Relaxed structures from a DFT study of these cases:
- an O vacancy with added 2 H near the interface of amorphous SiO2 on amorphous InGaZnO4 (model 2)
- an O vacancy near the interface of amorphous SiO2 on amorphous InGaZnO4 (model 2)

They can include metastable forms and reference structures, such as a clean host or a free molecule. Learned potentials proposed many of the starting structures, and made any amorphous part.

A periodic cell (Ga20H2In20O149Si35Zn20), relaxed in r2SCAN:
246
Lattice="11 0 0 0 11 0 0 0 26.7144" pbc="T T T"
O 6.967 1.438 0.092
In 8.388 5.756 0.085
In 0.005 9.028 0.097
O 3.535 9.068 0.135
Zn 9.007 1.153 0.23
O 7.241 3.931 0.52
Zn 10.711 3.515 0.628
O 6.722 6.899 0.756
O 6.799 9.479 0.904
Zn 5.892 0.169 0.958
O 9.738 10.547 0.995
Ga 2.555 10.521 1.125
Zn 2.679 7.568 1.236
O 9.744 7.819 1.329
Zn 2.339 2.552 1.745
O 3.965 6.245 1.692
O 4.24 0.048 1.802
O 9.517 2.398 1.782
O 1.463 9.168 1.824
O 1.003 4.073 2.027
O 9.071 5.32 2.09
O 1.624 0.844 2.175
In 8.486 9.233 2.279
Zn 10.707 6.548 2.368
Zn 10.554 0.732 2.453
In 7.883 3.433 2.586
In 5.723 6.664 2.602
O 1.491 6.83 2.948
O 3.531 3.331 2.967
In 2.841 5.249 3.194
O 6.594 1.994 3.36
O 7.47 7.638 3.466
Ga 4.57 10.263 3.473
O 8.936 10.823 3.546
O 6.747 5.063 3.645
Ga 1.632 8.584 3.649
O 3.539 8.755 3.716
In 0.058 3.616 3.817
Ga 8.488 5.977 3.838
O 6.369 10.183 3.767
Zn 4.811 2.394 4.022
Zn 1.912 0.827 4.276
O 0.154 1.64 4.254
Ga 7.357 0.669 4.436
O 9.135 4.065 4.404
O 4.436 6.258 4.421
O 10.069 6.721 4.428
O 3.858 0.625 4.495
O 0.913 10.011 4.622
O 1.54 4.644 5.086
Zn 6.883 8.678 5.126
Zn 10.08 0.094 5.157
Ga 5.726 5.141 5.335
Ga 3.718 7.717 5.462
O 4.561 3.643 5.596
O 1.791 7.777 5.55
O 8.627 1.347 5.655
O 5.03 9.013 5.975
Ga 2.762 3.617 6.136
In 0.243 6.333 6.129
O 6.644 6.731 6.129
O 8.31 9.57 6.102
O 6.172 0.965 6.235
O 2.354 1.8 6.279
In 9.027 3.249 6.418
O 7.034 4.223 6.413
In 4.3 0.074 6.516
Ga 1.083 9.48 6.467
O 10.978 10.97 6.936
O 3.975 6.67 7.031
O 9.545 5.309 7.127
Zn 7.856 0.389 7.293
Zn 6.144 2.686 7.271
Ga 7.729 5.793 7.327
O 2.685 9.886 7.262
Ga 0.883 1.485 7.413
O 10.883 3.022 7.42
O 10.863 8.318 7.445
Zn 5.564 7.745 7.5
Ga 9.043 8.836 7.582
O 2.8 4.111 7.899
O 8.036 2.273 8.132
O 1.062 6.094 8.185
Ga 2.966 5.95 8.361
O 8.193 7.402 8.362
O 4.415 0.619 8.588
Zn 0 4.502 8.68
O 8.365 10.125 8.787
Zn 3.334 2.5 8.866
O 5.395 3.06 9.007
O 1.659 1.43 9.087
O 7.183 5.242 9.072
O 5.408 8.737 9.061
Ga 0.656 7.815 9.227
In 3.529 9.716 9.173
O 2.568 7.748 9.544
Ga 8.59 2.704 9.809
O 4.163 5.756 9.805
Ga 8.706 6.174 9.819
Ga 5.644 4.643 9.92
O 0.501 9.574 10.035
Zn 9.833 10.571 10.012
O 9.946 1.506 10.169
O 9.483 4.385 10.153
O 10.321 7.07 10.237
In 7.03 8.949 10.3
In 5.262 1.335 10.434
Ga 0.68 1.992 10.511
O 1.027 3.813 10.822
O 3.676 2.638 10.85
O 7.346 2.161 11.097
Ga 3.695 7.086 11.12
O 3.492 10.601 11.059
O 7.877 7.125 11.185
O 6.1 10.624 11.32
O 8.736 9.74 11.521
Ga 2.722 3.916 11.653
In 1.565 10.12 11.743
O 5.896 4.743 11.752
Zn 10.57 4.674 11.915
O 5.3 7.863 11.866
O 0.895 1.102 12.093
O 2.972 5.691 12.218
In 9.657 7.948 12.25
O 2.706 8.275 12.27
In 7.658 0.413 12.421
Zn 6.906 3.389 12.672
In 6.689 6.415 12.776
In 4.398 9.645 12.752
O 10.774 6.3 12.851
Zn 1.453 7.067 13.165
O 0.307 9.056 13.316
O 2.56 3.435 13.428
O 6.203 1.812 13.472
O 8.063 4.738 13.536
O 10.319 3.464 13.607
O 8.177 7.578 13.844
O 2.431 10.507 13.795
O 8.994 0.719 13.858
In 0.93 2.101 13.882
In 3.454 5.103 14.238
O 5.562 10.468 14.214
O 5.287 6.213 14.41
Si 1.138 9.864 14.494
Si 9.15 4.085 14.579
Si 5.605 0.991 14.748
O 0.163 0.068 15.017
O 2.166 6.531 15.057
O 4.166 1.609 15.188
Si 9.523 10.988 15.164
O 8.264 3.01 15.413
Si 8.194 8.097 15.376
O 8.967 9.5 15.361
O 4.049 8.237 15.598
O 1.613 2.435 15.732
Si 5.314 7.228 15.71
O 9.822 4.978 15.781
O 6.631 8.115 15.83
O 1.462 8.94 15.774
O 6.582 1.13 16.049
Si 2.542 7.777 16.042
Si 3.147 2.439 16.105
O 3.772 4.045 16.146
O 9.179 0.801 16.512
Si 7.959 1.855 16.496
O 8.933 7.238 16.516
O 5.093 6.219 16.958
Si 9.32 5.79 17.097
Si 4.573 4.766 17.421
O 3.214 1.975 17.638
O 2.598 7.49 17.619
O 5.786 3.805 17.789
O 8.03 5.082 17.79
O 7.922 2.443 18.003
O 10.387 5.995 18.311
O 0.829 0.762 18.39
Si 7.255 3.832 18.466
O 3.612 4.915 18.679
Si 2.091 1.76 18.768
Si 2.451 8.033 19.146
O 1.444 3.151 19.273
O 9.948 9.784 19.293
H 1.029 8.139 19.404
O 3.187 9.463 19.426
Si 10.959 0.045 19.569
O 2.995 1.087 19.936
Si 10.163 5.994 19.947
O 7.152 3.905 20.072
Si 3.711 5.492 20.197
O 3.138 6.987 20.168
H 8.906 5.355 20.26
O 10.053 1.142 20.373
Si 2.697 10.602 20.486
O 0.35 5.125 20.629
O 10.089 7.503 20.573
O 1.096 10.47 20.587
Si 1.381 3.884 20.715
O 5.22 5.511 20.733
Si 9.474 8.989 20.67
O 7.872 8.977 21.015
O 2.818 4.515 21.111
Si 6.375 4.56 21.344
O 7.856 0.502 21.844
Si 9.478 0.599 21.8
O 1.072 2.736 21.805
O 9.965 10.011 21.881
O 3.303 10.479 21.949
O 5.71 3.378 22.22
O 7.333 5.475 22.242
Si 7.345 9.98 22.217
O 5.752 9.847 22.304
O 10.05 1.542 22.973
Si 4.503 10.602 22.996
Si 0.497 2.241 23.216
O 4.968 1.11 23.324
O 9.609 4.969 23.4
O 8.817 7.383 23.384
Si 8.246 5.862 23.523
Si 5.268 2.665 23.585
O 7.927 9.744 23.721
O 1.393 1.194 24.078
O 3.885 3.303 24.19
O 0.511 3.498 24.213
O 0.925 6.025 24.29
Si 8.907 8.641 24.405
O 3.971 9.927 24.358
Si 10.779 4.894 24.494
O 6.432 2.878 24.711
O 3.205 7.374 24.798
O 7.535 5.62 24.922
O 10.353 9.114 24.862
Si 2.052 6.391 25.394
Si 4.018 8.669 25.366
O 5.592 8.292 25.46
Si 1.199 1.264 25.697
Si 3.441 3.52 25.726
O 8.174 8.169 25.804
O 2.758 4.972 25.904
O 10.225 4.897 26.041
O 10.773 1.84 26.2
O 2.36 2.373 26.295
Si 6.359 2.913 26.338
O 1.528 10.807 26.3
O 1.31 7.149 26.612
Si 6.748 8.241 26.556
O 4.756 3.181 26.657

A periodic cell (Ga20H2In20O149Si35Zn20, charge +2), relaxed in r2SCAN:
246
Lattice="11 0 0 0 11 0 0 0 26.7144" pbc="T T T"
In 8.366 5.72 0.042
O 6.984 1.436 0.148
In 0.011 9.046 0.092
Zn 9.023 1.182 0.223
O 3.539 9.046 0.166
O 7.247 3.921 0.542
Zn 10.739 3.527 0.606
O 6.736 6.883 0.763
Zn 5.882 0.137 0.916
O 6.799 9.46 0.916
Ga 2.576 10.513 1.129
O 9.744 10.586 1.062
Zn 2.663 7.565 1.239
O 9.765 7.89 1.374
Zn 2.36 2.542 1.703
O 3.95 6.235 1.686
O 4.252 0.048 1.815
O 9.554 2.417 1.804
O 1.463 9.183 1.838
O 1.034 4.065 2.019
O 9.092 5.344 2.074
O 1.647 0.841 2.223
Zn 10.707 6.562 2.35
In 8.451 9.232 2.309
Zn 10.56 0.743 2.479
In 7.892 3.431 2.583
In 5.722 6.642 2.585
O 1.497 6.842 2.922
O 3.511 3.295 2.988
In 2.827 5.229 3.173
O 6.616 2.01 3.416
O 7.467 7.629 3.47
Ga 4.598 10.245 3.474
O 6.76 5.058 3.629
O 8.983 10.846 3.564
Ga 1.633 8.588 3.657
O 3.544 8.752 3.721
In 0.058 3.605 3.787
Ga 8.5 5.978 3.822
O 6.409 10.178 3.772
Zn 4.811 2.374 4.019
O 0.135 1.613 4.236
Zn 1.932 0.852 4.327
O 9.144 4.047 4.396
O 4.435 6.228 4.408
O 10.082 6.713 4.42
O 3.888 0.595 4.526
Ga 7.341 0.678 4.484
O 0.897 10.011 4.644
O 1.54 4.645 5.059
Zn 6.914 8.644 5.139
Zn 10.072 10.996 5.193
Ga 5.738 5.123 5.314
Ga 3.728 7.689 5.447
O 1.798 7.771 5.538
O 4.578 3.616 5.609
O 8.674 1.297 5.699
O 5.058 8.983 5.959
Ga 2.763 3.625 6.107
In 0.241 6.319 6.133
O 6.643 6.716 6.117
O 8.395 9.536 6.055
O 6.224 0.939 6.235
O 2.291 1.818 6.196
In 9.042 3.26 6.416
O 7.05 4.208 6.385
In 4.367 0 6.529
Ga 1.111 9.454 6.483
O 10.994 10.966 6.929
O 3.971 6.653 7.025
O 9.547 5.305 7.107
Zn 6.131 2.696 7.24
Ga 7.739 5.788 7.31
O 2.708 9.879 7.266
Zn 7.886 0.395 7.352
Ga 0.878 1.5 7.399
O 10.868 3.022 7.44
Zn 5.564 7.708 7.503
O 10.886 8.309 7.452
Ga 9.062 8.818 7.587
O 2.796 4.088 7.878
O 7.992 2.285 8.132
O 1.066 6.073 8.182
O 8.202 7.386 8.348
Ga 2.962 5.941 8.362
O 4.429 0.622 8.58
Zn 0.042 4.475 8.738
O 8.373 10.111 8.77
Zn 3.367 2.496 8.851
O 5.367 3.064 8.972
O 7.174 5.229 9.041
O 5.422 8.764 9.017
O 1.696 1.446 9.051
Ga 0.662 7.804 9.241
In 3.532 9.699 9.191
O 2.568 7.736 9.549
Ga 8.585 2.676 9.828
O 4.141 5.731 9.811
Ga 8.703 6.144 9.811
Ga 5.644 4.647 9.91
O 0.485 9.562 10.038
O 9.972 1.491 10.086
Zn 9.803 10.555 10.056
O 9.47 4.359 10.158
O 10.322 7.041 10.228
In 6.997 8.908 10.328
In 5.267 1.309 10.458
Ga 0.694 1.974 10.49
O 3.691 2.646 10.82
O 1.035 3.806 10.776
O 7.328 2.105 11.086
Ga 3.688 7.057 11.148
O 3.485 10.589 11.064
O 7.877 7.096 11.167
O 6.072 10.588 11.315
O 8.703 9.716 11.524
Ga 2.72 3.917 11.648
O 5.912 4.711 11.721
In 1.557 10.101 11.744
O 5.306 7.852 11.836
Zn 10.56 4.622 11.927
O 0.895 1.091 12.067
In 9.656 7.935 12.245
O 2.973 5.67 12.252
O 2.708 8.254 12.287
In 7.569 0.341 12.505
Zn 6.92 3.361 12.663
O 10.823 6.288 12.787
In 6.698 6.376 12.761
In 4.381 9.614 12.787
Zn 1.477 7.052 13.241
O 0.306 9.026 13.3
O 2.572 3.383 13.403
O 6.133 1.836 13.473
O 8.1 4.71 13.469
O 10.349 3.45 13.597
O 8.995 0.746 13.82
O 8.197 7.539 13.813
O 2.42 10.494 13.781
In 0.942 2.059 13.887
O 5.649 10.472 14.161
In 3.431 5.034 14.295
O 5.269 6.168 14.343
Si 1.126 9.844 14.484
Si 9.162 4.078 14.555
Si 5.6 0.985 14.763
O 0.148 0.055 14.98
O 2.183 6.502 15.138
Si 9.504 10.999 15.132
O 4.132 1.478 15.245
Si 8.19 8.09 15.339
O 8.915 9.518 15.281
O 8.267 3.017 15.39
O 4.062 8.23 15.503
Si 5.305 7.188 15.638
O 1.626 2.418 15.732
O 9.816 5.012 15.72
O 1.453 8.911 15.745
O 6.621 8.07 15.763
O 6.588 1.153 16.044
Si 2.576 7.803 16.069
Si 3.144 2.352 16.165
O 3.825 3.935 16.164
O 9.177 0.804 16.483
Si 7.97 1.875 16.494
O 8.943 7.269 16.486
O 5.048 6.16 16.859
Si 9.354 5.821 17.058
Si 4.584 4.724 17.429
O 3.164 1.906 17.703
O 2.7 7.728 17.67
O 8.095 5.112 17.796
O 5.825 3.852 17.891
O 7.954 2.471 17.99
O 10.491 6.039 18.175
O 0.783 0.702 18.373
H 5.109 8.173 18.376
Si 7.332 3.87 18.494
O 3.569 4.946 18.634
Si 1.99 1.739 18.805
Si 3.735 8.179 18.878
O 1.365 3.16 19.242
O 9.86 9.705 19.259
O 3.484 9.658 19.452
Si 10.961 10.889 19.529
Si 10.87 6.393 19.724
H 1.151 7.077 19.708
O 2.79 1.118 20.068
O 7.316 3.957 20.101
O 3.505 7.128 20.09
Si 3.699 5.529 20.156
O 10.164 1.017 20.407
O 1.122 10.149 20.41
O 10.997 4.985 20.549
O 9.789 7.371 20.469
Si 2.676 10.568 20.511
Si 9.351 8.915 20.63
Si 1.222 3.929 20.661
O 5.172 5.293 20.729
O 2.571 4.771 21.011
O 7.761 8.978 21.013
Si 6.436 4.519 21.347
Si 9.522 0.5 21.807
O 1.053 2.807 21.814
O 7.893 0.483 21.853
O 9.934 9.886 21.857
O 3.193 10.48 22.02
O 5.85 3.308 22.248
O 7.312 5.537 22.225
Si 7.287 9.996 22.214
O 5.689 9.917 22.296
O 10.108 1.44 22.981
Si 4.433 10.626 23.02
Si 0.506 2.234 23.203
O 4.889 1.13 23.377
O 9.582 4.954 23.41
O 8.864 7.39 23.408
Si 8.243 5.882 23.498
Si 5.301 2.663 23.601
O 7.854 9.719 23.725
O 1.44 1.217 24.079
O 3.943 3.378 24.199
O 0.468 3.467 24.239
O 0.911 6.009 24.296
Si 8.884 8.665 24.403
O 3.961 9.932 24.401
Si 10.759 4.879 24.486
O 6.454 2.836 24.75
O 3.19 7.371 24.818
O 7.506 5.636 24.893
O 10.303 9.218 24.889
Si 2.033 6.386 25.398
Si 4.014 8.658 25.377
O 5.586 8.276 25.48
Si 1.223 1.272 25.689
Si 3.463 3.544 25.727
O 8.184 8.16 25.817
O 2.74 4.975 25.932
O 10.216 4.899 26.046
O 10.798 1.828 26.23
O 2.385 2.378 26.302
O 1.54 10.818 26.322
Si 6.36 2.898 26.364
O 1.287 7.16 26.615
Si 6.754 8.222 26.557
O 4.762 3.188 26.684

A periodic cell (Ga20H2In20O149Si35Zn20), relaxed in r2SCAN:
246
Lattice="11 0 0 0 11 0 0 0 26.7144" pbc="T T T"
O 6.982 1.456 0.131
In 8.405 5.784 0.097
In 10.992 9.036 0.069
O 3.521 9.054 0.138
Zn 9.026 1.162 0.233
O 7.254 3.954 0.535
Zn 10.727 3.519 0.622
O 6.73 6.917 0.756
O 6.784 9.49 0.906
Zn 5.897 0.188 0.982
O 9.741 10.547 0.993
Ga 2.549 10.516 1.116
Zn 2.66 7.559 1.23
O 9.726 7.809 1.293
Zn 2.355 2.546 1.736
O 3.96 6.245 1.688
O 4.233 0.045 1.799
O 9.535 2.406 1.788
O 1.444 9.17 1.815
O 1.019 4.069 2.022
O 9.082 5.325 2.1
O 1.626 0.844 2.168
In 8.479 9.232 2.265
Zn 10.7 6.565 2.364
Zn 10.562 0.726 2.452
In 7.891 3.435 2.588
In 5.72 6.663 2.594
O 1.486 6.831 2.939
O 3.543 3.33 2.96
In 2.837 5.243 3.187
O 6.599 1.994 3.358
O 7.469 7.64 3.461
Ga 4.565 10.259 3.47
O 8.936 10.817 3.541
O 6.748 5.066 3.64
Ga 1.63 8.585 3.642
O 3.534 8.752 3.709
In 0.057 3.61 3.802
Ga 8.488 5.981 3.841
O 6.366 10.185 3.76
Zn 4.815 2.39 4.021
Zn 1.913 0.827 4.273
O 0.156 1.637 4.252
Ga 7.359 0.666 4.433
O 9.14 4.066 4.406
O 4.433 6.254 4.417
O 10.064 6.735 4.43
O 3.858 0.624 4.494
O 0.915 10.01 4.62
O 1.539 4.639 5.078
Zn 6.883 8.679 5.119
Zn 10.081 0.09 5.154
Ga 5.726 5.137 5.327
Ga 3.715 7.712 5.458
O 1.789 7.774 5.545
O 4.562 3.64 5.595
O 8.627 1.342 5.652
O 5.027 9.01 5.966
Ga 2.76 3.614 6.133
In 0.244 6.331 6.124
O 6.644 6.728 6.12
O 8.307 9.57 6.101
O 6.17 0.962 6.232
O 2.356 1.796 6.282
In 9.029 3.243 6.416
O 7.037 4.22 6.403
In 4.297 0.072 6.516
Ga 1.085 9.477 6.465
O 10.98 10.967 6.933
O 3.971 6.672 7.036
O 9.548 5.304 7.122
Zn 7.852 0.386 7.292
Zn 6.141 2.685 7.262
Ga 7.73 5.791 7.317
O 2.686 9.878 7.265
Ga 0.884 1.481 7.416
O 10.883 3.017 7.417
O 10.865 8.317 7.445
Zn 5.567 7.743 7.489
Ga 9.046 8.837 7.579
O 2.797 4.11 7.894
O 8.032 2.27 8.132
O 1.061 6.094 8.183
O 8.202 7.396 8.35
Ga 2.962 5.947 8.364
O 4.414 0.612 8.59
Zn 10.992 4.502 8.671
O 8.364 10.122 8.787
Zn 3.329 2.503 8.869
O 5.386 3.06 8.994
O 5.416 8.736 9.048
O 1.659 1.43 9.09
O 7.175 5.244 9.059
Ga 0.653 7.811 9.229
In 3.537 9.705 9.175
O 2.563 7.747 9.561
Ga 8.588 2.695 9.812
O 4.139 5.742 9.821
Ga 8.703 6.167 9.808
Ga 5.636 4.643 9.905
O 0.482 9.563 10.045
Zn 9.821 10.575 10.024
O 9.482 4.38 10.148
O 9.951 1.507 10.165
O 10.324 7.051 10.237
In 7.028 8.95 10.296
In 5.266 1.337 10.426
Ga 0.683 1.992 10.519
O 1.038 3.81 10.836
O 3.678 2.634 10.853
O 7.339 2.144 11.097
Ga 3.68 7.075 11.143
O 3.485 10.581 11.063
O 7.877 7.125 11.167
O 6.086 10.619 11.314
O 8.725 9.738 11.527
Ga 2.733 3.91 11.671
O 5.9 4.734 11.731
In 1.561 10.112 11.741
Zn 10.58 4.677 11.912
O 5.293 7.861 11.857
O 0.897 1.097 12.097
In 9.664 7.942 12.235
O 2.969 5.681 12.256
O 2.7 8.263 12.302
In 7.624 0.394 12.444
Zn 6.901 3.382 12.661
In 6.689 6.406 12.746
In 4.394 9.637 12.762
O 10.785 6.3 12.86
Zn 1.458 7.059 13.214
O 0.297 9.057 13.309
O 2.578 3.412 13.445
O 6.169 1.832 13.486
O 8.074 4.729 13.498
O 10.332 3.455 13.601
O 8.981 0.749 13.85
O 8.176 7.575 13.816
O 2.426 10.51 13.795
In 0.942 2.09 13.893
O 5.612 10.467 14.192
In 3.435 5.079 14.285
O 5.278 6.194 14.364
Si 1.129 9.864 14.486
Si 9.154 4.087 14.553
Si 5.609 0.984 14.759
O 0.151 0.069 15.005
Si 9.509 0.005 15.15
O 4.151 1.516 15.241
O 2.184 6.515 15.165
Si 8.187 8.105 15.343
O 8.931 9.523 15.329
O 8.26 3.031 15.409
O 4.065 8.248 15.538
O 9.82 5.002 15.733
Si 5.311 7.212 15.654
O 1.626 2.416 15.752
O 6.624 8.096 15.797
O 1.454 8.933 15.757
O 6.588 1.149 16.057
Si 2.572 7.821 16.076
Si 3.153 2.381 16.151
O 3.827 3.966 16.166
O 9.18 0.817 16.501
Si 7.966 1.879 16.496
O 8.932 7.263 16.486
O 5.066 6.181 16.881
Si 9.354 5.821 17.055
Si 4.586 4.745 17.428
O 3.19 1.94 17.697
O 2.692 7.748 17.685
O 8.105 5.115 17.817
O 5.82 3.87 17.908
O 7.941 2.473 18
O 10.498 6.048 18.168
O 0.806 0.719 18.352
H 5.112 8.181 18.382
Si 7.33 3.876 18.503
O 3.569 4.967 18.636
Si 2.007 1.764 18.783
Si 3.737 8.192 18.878
O 1.37 3.178 19.23
O 9.884 9.716 19.228
O 3.5 9.676 19.451
Si 10.978 10.908 19.503
Si 10.874 6.401 19.714
H 1.157 7.08 19.706
O 2.804 1.143 20.048
O 7.316 3.966 20.112
O 3.511 7.144 20.097
Si 3.701 5.544 20.158
O 10.171 1.036 20.369
O 9.796 7.388 20.448
O 1.137 10.175 20.392
O 10.997 4.994 20.541
Si 2.691 10.597 20.498
Si 9.36 8.934 20.6
Si 1.224 3.938 20.655
O 5.172 5.299 20.732
O 2.569 4.786 21.008
O 7.769 9.002 20.971
Si 6.429 4.516 21.36
O 7.895 0.504 21.794
Si 9.524 0.522 21.771
O 1.056 2.808 21.796
O 9.943 9.911 21.817
O 3.208 10.518 22.003
O 5.834 3.292 22.232
Si 7.297 10.018 22.18
O 7.287 5.521 22.264
O 5.698 9.93 22.26
O 10.101 1.459 22.945
Si 4.448 10.631 23.012
Si 0.503 2.245 23.193
O 4.923 1.124 23.389
O 9.579 4.987 23.409
O 8.809 7.415 23.373
Si 8.231 5.898 23.526
Si 5.31 2.666 23.609
O 7.881 9.764 23.68
O 1.432 1.228 24.061
O 3.944 3.371 24.186
O 0.456 3.484 24.21
O 0.915 6.011 24.279
Si 8.88 8.683 24.38
O 3.958 9.918 24.365
Si 10.754 4.893 24.491
O 6.468 2.869 24.739
O 3.19 7.372 24.787
O 10.322 9.175 24.838
O 7.536 5.667 24.937
Si 2.038 6.389 25.383
Si 4.005 8.659 25.368
O 5.577 8.282 25.461
Si 1.223 1.277 25.681
Si 3.465 3.543 25.721
O 8.157 8.224 25.787
O 2.751 4.979 25.905
O 10.223 4.902 26.046
O 10.798 1.84 26.203
O 2.389 2.382 26.276
O 1.544 10.815 26.279
Si 6.377 2.926 26.363
O 1.292 7.156 26.595
Si 6.739 8.256 26.551
O 4.772 3.202 26.664

A periodic cell (Ga20H2In20O149Si35Zn20), relaxed in r2SCAN:
246
Lattice="11 0 0 0 11 0 0 0 26.7144" pbc="T T T"
O 6.967 1.438 0.092
In 8.388 5.756 0.085
In 0.005 9.028 0.097
O 3.535 9.068 0.135
Zn 9.007 1.153 0.23
O 7.241 3.931 0.52
Zn 10.711 3.515 0.628
O 6.722 6.899 0.756
O 6.799 9.479 0.904
Zn 5.892 0.169 0.958
O 9.738 10.547 0.995
Ga 2.555 10.521 1.125
Zn 2.679 7.568 1.236
O 9.744 7.819 1.329
Zn 2.339 2.552 1.745
O 3.965 6.245 1.692
O 4.24 0.048 1.802
O 9.517 2.398 1.782
O 1.463 9.168 1.824
O 1.003 4.073 2.027
O 9.071 5.32 2.09
O 1.624 0.844 2.175
In 8.486 9.233 2.279
Zn 10.707 6.548 2.368
Zn 10.554 0.732 2.453
In 7.883 3.433 2.586
In 5.723 6.664 2.602
O 1.491 6.83 2.948
O 3.531 3.331 2.967
In 2.841 5.249 3.194
O 6.594 1.994 3.36
O 7.47 7.638 3.466
Ga 4.57 10.263 3.473
O 8.936 10.823 3.546
O 6.747 5.063 3.645
Ga 1.632 8.584 3.649
O 3.539 8.755 3.716
In 0.058 3.616 3.817
Ga 8.488 5.977 3.838
O 6.369 10.183 3.767
Zn 4.811 2.394 4.022
Zn 1.912 0.827 4.276
O 0.154 1.64 4.254
Ga 7.357 0.669 4.436
O 9.135 4.065 4.404
O 4.436 6.258 4.421
O 10.069 6.721 4.428
O 3.858 0.625 4.495
O 0.913 10.011 4.622
O 1.54 4.644 5.086
Zn 6.883 8.678 5.126
Zn 10.08 0.094 5.157
Ga 5.726 5.141 5.335
Ga 3.718 7.717 5.462
O 4.561 3.643 5.596
O 1.791 7.777 5.55
O 8.627 1.347 5.655
O 5.03 9.013 5.975
Ga 2.762 3.617 6.136
In 0.243 6.333 6.129
O 6.644 6.731 6.129
O 8.31 9.57 6.102
O 6.172 0.965 6.235
O 2.354 1.8 6.279
In 9.027 3.249 6.418
O 7.034 4.223 6.413
In 4.3 0.074 6.516
Ga 1.083 9.48 6.467
O 10.978 10.97 6.936
O 3.975 6.67 7.031
O 9.545 5.309 7.127
Zn 7.856 0.389 7.293
Zn 6.144 2.686 7.271
Ga 7.729 5.793 7.327
O 2.685 9.886 7.262
Ga 0.883 1.484 7.413
O 10.883 3.022 7.42
O 10.863 8.318 7.445
Zn 5.564 7.745 7.5
Ga 9.043 8.836 7.582
O 2.8 4.111 7.899
O 8.036 2.273 8.132
O 1.062 6.094 8.185
Ga 2.966 5.95 8.361
O 8.193 7.402 8.362
O 4.415 0.619 8.588
Zn 0 4.502 8.68
O 8.365 10.125 8.787
Zn 3.334 2.5 8.866
O 5.395 3.06 9.007
O 1.659 1.43 9.087
O 7.183 5.242 9.072
O 5.408 8.737 9.061
Ga 0.656 7.815 9.227
In 3.529 9.716 9.173
O 2.568 7.748 9.544
Ga 8.59 2.704 9.809
O 4.163 5.756 9.805
Ga 8.706 6.174 9.819
Ga 5.644 4.643 9.92
O 0.501 9.574 10.035
Zn 9.833 10.571 10.012
O 9.946 1.506 10.169
O 9.483 4.385 10.153
O 10.321 7.07 10.237
In 7.03 8.949 10.3
In 5.262 1.335 10.434
Ga 0.68 1.992 10.511
O 1.028 3.813 10.822
O 3.676 2.638 10.85
O 7.346 2.161 11.097
Ga 3.695 7.086 11.12
O 3.492 10.601 11.059
O 7.877 7.125 11.185
O 6.1 10.624 11.32
O 8.736 9.74 11.521
Ga 2.722 3.916 11.653
In 1.565 10.12 11.743
O 5.896 4.743 11.752
Zn 10.57 4.674 11.915
O 5.3 7.863 11.866
O 0.895 1.102 12.093
O 2.972 5.691 12.218
In 9.657 7.948 12.25
O 2.706 8.275 12.27
In 7.658 0.413 12.421
Zn 6.906 3.389 12.672
In 6.689 6.415 12.776
In 4.398 9.645 12.752
O 10.774 6.3 12.851
Zn 1.453 7.067 13.165
O 0.307 9.056 13.316
O 2.56 3.435 13.428
O 6.203 1.812 13.472
O 8.063 4.738 13.536
O 10.319 3.464 13.607
O 8.177 7.578 13.844
O 2.431 10.507 13.795
O 8.994 0.719 13.858
In 0.93 2.101 13.882
In 3.454 5.103 14.238
O 5.562 10.468 14.214
O 5.287 6.213 14.41
Si 1.138 9.864 14.494
Si 9.15 4.085 14.579
Si 5.605 0.991 14.748
O 0.163 0.068 15.017
O 2.166 6.532 15.057
O 4.166 1.609 15.188
Si 9.523 10.988 15.164
O 8.264 3.01 15.413
Si 8.194 8.097 15.376
O 8.967 9.5 15.361
O 4.049 8.237 15.598
O 1.613 2.435 15.732
Si 5.314 7.228 15.71
O 9.822 4.978 15.781
O 6.631 8.115 15.83
O 1.462 8.94 15.774
O 6.582 1.13 16.049
Si 2.542 7.777 16.042
Si 3.147 2.439 16.105
O 3.772 4.045 16.146
O 9.179 0.801 16.512
Si 7.959 1.855 16.496
O 8.933 7.238 16.516
O 5.092 6.219 16.958
Si 9.32 5.79 17.097
Si 4.573 4.766 17.421
O 3.214 1.975 17.638
O 2.598 7.49 17.619
O 5.786 3.805 17.789
O 8.03 5.082 17.79
O 7.922 2.443 18.003
O 10.387 5.995 18.311
O 0.83 0.762 18.39
Si 7.255 3.832 18.466
O 3.612 4.915 18.679
Si 2.091 1.76 18.768
Si 2.451 8.033 19.146
O 1.444 3.151 19.273
O 9.948 9.784 19.293
H 1.029 8.139 19.404
O 3.187 9.463 19.426
Si 10.959 0.045 19.569
O 2.995 1.087 19.936
Si 10.163 5.994 19.947
O 7.152 3.905 20.072
Si 3.711 5.492 20.197
O 3.138 6.987 20.168
H 8.906 5.355 20.26
O 10.053 1.142 20.373
Si 2.697 10.602 20.486
O 0.35 5.125 20.629
O 10.089 7.503 20.573
O 1.096 10.47 20.587
Si 1.381 3.884 20.715
O 5.22 5.511 20.733
Si 9.475 8.989 20.67
O 7.872 8.977 21.015
O 2.818 4.515 21.111
Si 6.375 4.56 21.344
O 7.856 0.502 21.844
Si 9.478 0.599 21.8
O 1.072 2.736 21.805
O 9.965 10.011 21.881
O 3.304 10.479 21.949
O 5.71 3.378 22.22
O 7.333 5.475 22.242
Si 7.345 9.98 22.217
O 5.752 9.847 22.304
O 10.05 1.542 22.973
Si 4.503 10.602 22.996
Si 0.497 2.241 23.216
O 4.968 1.11 23.324
O 9.609 4.969 23.4
O 8.817 7.383 23.384
Si 8.246 5.862 23.523
Si 5.268 2.665 23.585
O 7.927 9.744 23.721
O 1.393 1.194 24.078
O 3.885 3.303 24.19
O 0.511 3.498 24.213
O 0.925 6.025 24.29
Si 8.907 8.641 24.405
O 3.971 9.927 24.358
Si 10.779 4.894 24.494
O 6.432 2.878 24.711
O 3.205 7.374 24.798
O 7.535 5.62 24.922
O 10.353 9.114 24.862
Si 2.052 6.391 25.394
Si 4.018 8.669 25.366
O 5.592 8.292 25.46
Si 1.199 1.264 25.697
Si 3.441 3.52 25.726
O 8.174 8.169 25.804
O 2.758 4.972 25.904
O 10.225 4.897 26.041
O 10.773 1.84 26.2
O 2.36 2.373 26.295
Si 6.359 2.913 26.338
O 1.528 10.807 26.3
O 1.31 7.149 26.612
Si 6.748 8.241 26.556
O 4.756 3.181 26.657
